Relaxed crystal structures

ZnS (R3m), relaxed in B3LYP:
{"group": "R3m", "cell": {"a": 3.884, "c": 47.702}, "sites": [["Zn", "3a", 0, 0, 0], ["Zn", "3a", 0, 0, 0.1334], ["Zn", "3a", 0, 0, 0.2667], ["Zn", "3a", 0, 0, 0.4], ["Zn", "3a", 0, 0, 0.5334], ["S", "3a", 0, 0, 0.05], ["S", "3a", 0, 0, 0.1834], ["S", "3a", 0, 0, 0.3166], ["S", "3a", 0, 0, 0.45], ["S", "3a", 0, 0, 0.5834]]}

Zn2SiS4 (I-42m), relaxed in B3LYP:
{"group": "I-42m", "cell": {"a": 5.601, "c": 9.836}, "sites": [["Zn", "4d", 0, 0.5, 0.25], ["Si", "2a", 0, 0, 0], ["S", "8i", 0.2292, 0.2292, 0.1156]]}

Zn2SiS4 (I-4), relaxed in B3LYP:
{"group": "I-4", "cell": {"a": 5.258, "c": 10.811}, "sites": [["Si", "2a", 0, 0, 0], ["Zn", "2b", 0, 0, 0.5], ["Zn", "2c", 0, 0.5, 0.25], ["S", "8g", 0.2378, 0.222, 0.1211]]}

MgZnS2 (P-4m2), relaxed in B3LYP:
{"group": "P-4m2", "cell": {"a": 3.962, "c": 5.604}, "sites": [["Mg", "1a", 0, 0, 0], ["Zn", "1c", 0.5, 0.5, 0.5], ["S", "2g", 0, 0.5, 0.2588]]}

MgZnS2 (Pna21), relaxed in B3LYP:
{"group": "Pna2_1", "cell": {"a": 6.871, "b": 7.939, "c": 6.446}, "sites": [["Zn", "4a", 0.0808, 0.1257, 0], ["Mg", "4a", 0.0866, 0.6238, -0.0015], ["S", "4a", 0.0765, 0.1203, 0.3703], ["S", "4a", 0.0892, 0.63, 0.3815]]}

MgZn2S3 (Cmc21), relaxed in B3LYP:
{"group": "Cmc2_1", "cell": {"a": 11.818, "b": 6.82, "c": 6.421}, "sites": [["Mg", "4a", 0, 0.1697, 0], ["Zn", "8b", 0.1681, 0.3345, 0.4997], ["S", "4a", 0, 0.1746, 0.6161], ["S", "8b", 0.1709, 0.3378, 0.1276]]}

Zn2GeS4 (I-42m), relaxed in B3LYP:
{"group": "I-42m", "cell": {"a": 5.594, "c": 10.178}, "sites": [["Zn", "4d", 0, 0.5, 0.25], ["Ge", "2a", 0, 0, 0], ["S", "8i", 0.2387, 0.2387, 0.1192]]}

Zn3BeS4 (R3m), relaxed in B3LYP:
{"group": "R3m", "cell": {"a": 3.787, "c": 37.166}, "sites": [["Zn", "3a", 0, 0, 0], ["Zn", "3a", 0, 0, 0.2468], ["Zn", "3a", 0, 0, 0.4934], ["Be", "3a", 0, 0, 0.7459], ["S", "3a", 0, 0, 0.1832], ["S", "3a", 0, 0, 0.4297], ["S", "3a", 0, 0, 0.6896], ["S", "3a", 0, 0, 0.9365]]}

Zn3BeS4 (I-42m), relaxed in B3LYP:
{"group": "I-42m", "cell": {"a": 5.346, "c": 10.663}, "sites": [["Be", "2a", 0, 0, 0], ["Zn", "2b", 0, 0, 0.5], ["Zn", "4d", 0, 0.5, 0.25], ["S", "8i", 0.2311, 0.2311, 0.1174]]}
